Relaxed structures from a DFT study of these cases:
- cleavage on the (0001) plane of La2O3 (P-3m1); A-type structure
- the (0001) surface of La2O3 (P-3m1); A-type structure, cut between atomic planes 1.79 Å apart, with O outermost on both sides

They can include metastable forms, forms that only their symmetry keeps from distorting, and reference structures, such as a clean host or a free molecule. Many lattices were held, and may come from another functional. Learned potentials proposed many of the starting structures, and made any amorphous part.

The crystal (La2O3), relaxed in r2SCAN with the lattice free:
{"group": "P-3m1", "cell": {"a": 3.933, "c": 6.125}, "sites": [["La", "2d", "1/3", "2/3", 0.7462], ["O", "1b", 0, 0, 0.5], ["O", "2d", "1/3", "2/3", 0.1461]]}

A slab (6 La and 9 O atoms), relaxed in r2SCAN with the first 5 atoms held:
15
Lattice="3.9331 0 0 1.9665 3.4061 0 0 0 29.1" pbc="T T F"
O 3.933 2.271 12.375
La 1.967 1.135 13.035
O 0 0 14.543
La 3.933 2.271 16.051
O 1.967 1.135 16.711
O 3.937 2.26 6.312
La 1.974 1.124 6.918
O 1.971 3.396 8.436
La 3.93 2.266 9.929
O 1.966 1.13 10.589
O 3.94 2.279 18.497
La 1.971 1.142 19.156
O 0.014 0.021 20.649
La 3.949 2.299 22.165
O 1.981 1.161 22.769

The crystal (La2O3), relaxed in PBEsol with the lattice free:
{"group": "P-3m1", "cell": {"a": 3.904, "c": 6.038}, "sites": [["La", "2d", "1/3", "2/3", 0.2454], ["O", "1a", 0, 0, 0], ["O", "2d", "1/3", "2/3", 0.646]]}
